Relaxed structures: R-3m KLaO2(0001) on R-3m RbYS2(10-14)

12 cells of KLaO2(0001) on 4 of RbYS2(10-14), with [5-1-40] along [3-2-1-1]; the film is strained by +2.1% and −0.5% in the plane and −0.5% along its normal. The learned potential PET-MAD placed the film on the substrate, for up to three pairs of terminations. DFT then relaxed up to 6 Å on each side of the interface, with the rest of the substrate held and the rest of the film rigid, and the same atoms of each slab alone.

The interface (36 K, 36 La, 72 O, 28 Rb, 56 S and 28 Y atoms), relaxed in r2SCAN+rVV10:
256
Lattice="4.0475 8.9362 0 -12.1425 8.9362 0 0 0 53.76" pbc="T T F"
Rb -8.089 6.787 7.294
Rb -4.042 6.787 7.294
Rb 0.006 6.787 7.294
S -10.117 9.468 7.336
S -6.069 9.468 7.336
S -2.022 9.468 7.336
S 2.026 9.468 7.336
Rb -8.089 15.723 7.294
Y 0 2.256 7.77
S -2.022 4.167 7.76
Y -8.095 11.192 7.77
Y -4.048 11.192 7.77
Y 0 11.192 7.77
S -10.117 13.103 7.76
S -6.07 13.103 7.76
S -2.022 13.103 7.76
S 0.001 2.355 10.409
S -8.095 11.291 10.409
S -4.047 11.291 10.409
S 0.001 11.291 10.409
Y -2.024 4.265 10.518
Rb -10.117 8.656 10.511
Rb -6.069 8.656 10.511
Rb -2.022 8.656 10.511
Rb 2.026 8.656 10.511
Y -10.12 13.201 10.518
Y -6.072 13.201 10.518
Y -2.024 13.201 10.518
S -8.095 6.103 10.732
S -4.048 6.103 10.732
S 0 6.103 10.732
S -8.095 15.039 10.732
S -2.024 4.202 13.299
S -10.119 13.138 13.299
S -6.071 13.138 13.299
S -2.024 13.138 13.299
Rb 0 1.603 13.523
Y -8.095 6.071 13.523
Y -4.048 6.071 13.523
Y 0 6.071 13.523
Rb -8.095 10.54 13.523
Rb -4.048 10.54 13.523
Rb 0 10.54 13.523
Y -8.095 15.008 13.523
S -10.119 7.941 13.747
S -6.071 7.941 13.747
S -2.024 7.941 13.747
S 2.024 7.941 13.747
S -8.095 6.035 16.287
S -4.048 6.035 16.287
S 0 6.035 16.287
S -8.095 14.971 16.287
Rb -2.024 3.437 16.51
Y -10.119 7.905 16.51
Y -6.071 7.905 16.51
Y -2.024 7.905 16.51
Y 2.024 7.905 16.51
Rb -10.119 12.373 16.51
Rb -6.071 12.373 16.51
Rb -2.024 12.373 16.51
S 0 0.838 16.734
S -8.095 9.774 16.734
S -4.048 9.774 16.734
S 0 9.774 16.734
S -10.119 7.868 19.274
S -6.071 7.868 19.274
S -2.024 7.868 19.274
S 2.024 7.868 19.274
Y 0 0.802 19.498
Rb -4.048 5.27 19.498
Rb 0 5.27 19.498
Y -8.095 9.738 19.498
Y -4.048 9.738 19.498
Y 0 9.738 19.498
Rb -8.095 14.206 19.498
Rb -4.047 14.206 19.498
S -2.024 2.671 19.722
S -10.119 11.607 19.722
S -6.071 11.607 19.722
S -2.024 11.607 19.722
S -4.06 9.742 22.25
S 0.015 0.778 22.264
S -8.081 9.716 22.301
S 0.003 9.714 22.295
Y -2.018 2.611 22.47
Rb 1.993 7.16 22.523
Y -6.061 11.55 22.495
Y -2.04 11.524 22.494
Y -10.094 11.554 22.495
Rb -6.051 16.093 22.451
S -4.042 4.52 22.579
Rb -6.005 7.2 22.606
S -8.1 13.476 22.624
S -4.035 13.477 22.579
S 0.013 4.517 22.657
Rb -2.057 7.216 22.661
S -2.017 2.648 25.215
Y -4.038 4.542 25.181
Y -4.057 13.573 25.184
Y 0.023 4.523 25.298
S -10.046 11.612 25.292
S -2.056 11.646 25.261
S -6.072 11.715 25.288
Y -8.079 13.604 25.256
Rb 0.043 0.129 25.438
S -6.06 15.352 25.629
Rb -7.769 8.912 25.731
S -6.019 6.197 25.845
S -1.978 6.212 25.845
S 1.995 6.365 25.77
Rb -0.104 9.136 25.836
Rb -3.392 9.169 28.212
K -0.052 6.724 28.539
K -9.663 10.001 28.548
K -6.246 11.576 28.544
K -2.748 13.019 28.539
K -3.514 5.434 28.586
K 3.26 8.069 28.562
O 0.42 1.176 30.084
O -2.322 7.259 30.051
O 1.108 8.605 30.077
O -8.344 11.656 30.118
O -4.941 13.151 30.126
O -5.621 5.696 30.189
O -5.308 9.596 30.161
O -2.07 11.012 30.155
O -2.704 3.647 30.29
O 0.681 5.105 30.328
O -8.777 8.139 30.267
O -8.092 15.516 30.381
La -1.76 1.583 31.171
La -7.851 6.088 31.226
La -1.072 9.026 31.265
La -10.536 12.032 31.263
La -7.161 13.526 31.292
La -4.477 7.53 31.351
La -7.481 9.774 31.41
La -4.796 3.782 31.452
La -1.421 5.271 31.461
La 1.952 6.78 31.52
La -10.854 8.289 31.479
La -4.111 11.265 31.465
O -0.511 3.263 32.49
O -6.57 7.766 32.516
O -3.182 9.229 32.53
O 0.173 10.699 32.481
O -5.87 15.185 32.53
O -3.585 5.587 32.594
O -0.237 7.094 32.592
O 3.153 8.612 32.582
O -9.624 10.086 32.574
O -6.265 11.549 32.573
O -2.892 13.044 32.573
O -9.272 13.676 32.552
K 0.379 1.33 34.429
K -2.657 3.564 34.429
K 0.716 5.053 34.429
K -5.692 5.798 34.429
K -2.319 7.287 34.429
K -8.728 8.032 34.429
K 1.054 8.776 34.429
K -5.355 9.521 34.429
K -1.982 11.011 34.429
K -8.391 11.755 34.429
K -5.018 13.245 34.429
K -8.053 15.479 34.429
O -1.757 1.575 36.31
O -4.793 3.809 36.31
O -1.42 5.298 36.31
O -7.828 6.043 36.31
O 1.953 6.788 36.31
O -4.455 7.533 36.31
O -10.864 8.277 36.31
O -1.082 9.022 36.31
O -7.491 9.767 36.31
O -4.118 11.256 36.31
O -10.527 12.001 36.31
O -7.154 13.49 36.31
La -0.52 3.315 37.497
La -3.556 5.549 37.497
La -0.183 7.039 37.497
La -6.591 7.783 37.497
La 3.19 8.528 37.497
La -3.218 9.273 37.497
La -9.627 10.017 37.497
La 0.154 10.762 37.497
La -6.254 11.507 37.497
La -2.881 12.996 37.497
La -9.29 13.741 37.497
La -5.917 15.23 37.497
O 0.379 1.332 38.683
O -2.657 3.566 38.683
O 0.716 5.055 38.683
O -5.692 5.8 38.683
O -2.32 7.289 38.683
O -8.728 8.034 38.683
O 1.053 8.779 38.683
O -5.355 9.523 38.683
O -1.982 11.013 38.683
O -8.391 11.757 38.683
O -5.018 13.247 38.683
O -8.054 15.481 38.683
K -1.757 1.578 40.566
K -4.793 3.812 40.566
K -1.42 5.301 40.566
K -7.828 6.046 40.566
K 1.953 6.791 40.566
K -4.455 7.535 40.566
K -10.864 8.28 40.566
K -1.083 9.025 40.566
K -7.491 9.769 40.566
K -4.118 11.259 40.566
K -10.527 12.003 40.566
K -7.154 13.493 40.566
O -3.534 5.496 42.391
O -0.161 6.985 42.391
O 3.212 8.474 42.391
O -9.605 9.964 42.391
O -6.232 11.453 42.391
O -2.859 12.943 42.391
O -0.547 3.37 42.465
O -6.618 7.838 42.465
O -3.245 9.327 42.465
O 0.128 10.817 42.465
O -9.316 13.795 42.465
O -5.943 15.285 42.465
La 0.374 1.338 43.513
La -5.697 5.806 43.513
La -2.325 7.296 43.513
La 1.048 8.785 43.513
La -8.396 11.764 43.513
La -5.023 13.253 43.513
La -2.649 3.543 43.752
La 0.724 5.032 43.752
La -8.72 8.011 43.752
La -5.347 9.501 43.752
La -1.974 10.99 43.752
La -8.045 15.458 43.752
O -1.724 1.512 44.689
O -7.795 5.98 44.689
O -4.423 7.469 44.689
O -1.05 8.959 44.689
O -10.494 11.938 44.689
O -7.121 13.427 44.689
O -4.845 3.927 44.876
O -1.472 5.416 44.876
O 1.901 6.906 44.876
O -10.916 8.395 44.876
O -7.544 9.884 44.876
O -4.171 11.374 44.876
K -3.628 5.724 46.43
K -0.255 7.214 46.43
K 3.118 8.703 46.43
K -9.699 10.192 46.43
K -6.326 11.682 46.43
K -2.953 13.171 46.43

The strained slab of R-3m KLaO2(0001) alone (36 K, 36 La and 72 O atoms), relaxed in r2SCAN+rVV10:
144
Lattice="4.0475 8.9362 0 -12.1425 8.9362 0 0 0 32" pbc="T T F"
K -3.45 5.425 7.102
K -0.079 6.915 7.102
K 3.295 8.404 7.101
K -9.523 9.893 7.102
K -6.15 11.383 7.101
K -2.777 12.872 7.102
O 0.472 1.24 8.587
O -5.599 5.708 8.587
O -2.226 7.197 8.587
O 1.147 8.687 8.586
O -8.297 11.665 8.587
O -4.924 13.155 8.587
O -2.668 3.693 8.804
O 0.704 5.182 8.803
O -8.74 8.161 8.804
O -5.367 9.65 8.803
O -1.994 11.139 8.804
O -8.065 15.608 8.803
La -1.741 1.655 9.735
La -7.812 6.123 9.735
La -4.439 7.612 9.735
La -1.066 9.101 9.735
La -10.511 12.08 9.734
La -7.138 13.569 9.735
La -4.762 3.857 9.998
La -1.389 5.347 9.999
La 1.984 6.836 9.998
La -10.833 8.325 9.999
La -7.46 9.815 9.998
La -4.087 11.304 9.998
O -0.46 3.303 11.008
O -6.532 7.771 11.008
O -3.159 9.26 11.008
O 0.214 10.75 11.008
O -9.23 13.728 11.008
O -5.857 15.218 11.008
O -3.558 5.672 11.096
O -0.184 7.162 11.096
O 3.188 8.651 11.096
O -9.629 10.14 11.096
O -6.256 11.63 11.096
O -2.883 13.119 11.096
K 0.406 1.383 12.932
K -2.629 3.617 12.932
K 0.744 5.106 12.932
K -5.665 5.851 12.932
K -2.292 7.34 12.932
K -8.7 8.085 12.932
K 1.081 8.83 12.932
K -5.328 9.574 12.932
K -1.955 11.064 12.932
K -8.363 11.809 12.932
K -4.99 13.298 12.932
K -8.026 15.532 12.932
O -1.73 1.628 14.813
O -4.765 3.862 14.813
O -1.392 5.352 14.813
O -7.801 6.096 14.813
O 1.981 6.841 14.813
O -4.428 7.586 14.813
O -10.836 8.331 14.813
O -1.055 9.075 14.813
O -7.464 9.82 14.813
O -4.091 11.309 14.813
O -10.499 12.054 14.813
O -7.126 13.543 14.813
La -0.493 3.369 16
La -3.528 5.603 16
La -0.155 7.092 16
La -6.564 7.837 16
La 3.217 8.581 16
La -3.191 9.326 16
La -9.6 10.071 16
La 0.182 10.815 16
La -6.227 11.56 16
La -2.854 13.049 16
La -9.262 13.794 16
La -5.889 15.283 16
O 0.406 1.385 17.187
O -2.629 3.619 17.187
O 0.743 5.109 17.187
O -5.665 5.853 17.187
O -2.292 7.343 17.187
O -8.701 8.087 17.187
O 1.081 8.832 17.187
O -5.328 9.577 17.187
O -1.955 11.066 17.187
O -8.363 11.811 17.187
O -4.99 13.3 17.187
O -8.026 15.534 17.187
K -1.73 1.631 19.069
K -4.765 3.865 19.069
K -1.392 5.355 19.069
K -7.801 6.099 19.069
K 1.98 6.844 19.069
K -4.428 7.589 19.069
K -10.837 8.333 19.069
K -1.055 9.078 19.069
K -7.464 9.823 19.069
K -4.091 11.312 19.069
K -10.499 12.057 19.069
K -7.126 13.546 19.069
O -3.506 5.549 20.894
O -0.133 7.038 20.894
O 3.24 8.528 20.894
O -9.577 10.017 20.894
O -6.205 11.506 20.894
O -2.832 12.996 20.894
O -0.519 3.423 20.968
O -6.59 7.891 20.968
O -3.217 9.38 20.968
O 0.155 10.87 20.968
O -9.289 13.848 20.968
O -5.916 15.338 20.968
La 0.401 1.391 22.016
La -5.67 5.86 22.016
La -2.297 7.349 22.016
La 1.076 8.838 22.016
La -8.368 11.817 22.016
La -4.995 13.306 22.016
La -2.621 3.596 22.256
La 0.752 5.086 22.256
La -8.692 8.064 22.256
La -5.32 9.554 22.256
La -1.947 11.043 22.256
La -8.018 15.511 22.256
O -1.697 1.565 23.192
O -7.768 6.033 23.192
O -4.395 7.523 23.192
O -1.022 9.012 23.192
O -10.466 11.991 23.192
O -7.093 13.48 23.192
O -4.818 3.98 23.379
O -1.445 5.47 23.379
O 1.928 6.959 23.379
O -10.889 8.449 23.379
O -7.516 9.938 23.379
O -4.143 11.427 23.379
K -3.601 5.778 24.933
K -0.228 7.267 24.933
K 3.145 8.756 24.933
K -9.672 10.246 24.933
K -6.299 11.735 24.933
K -2.926 13.225 24.933
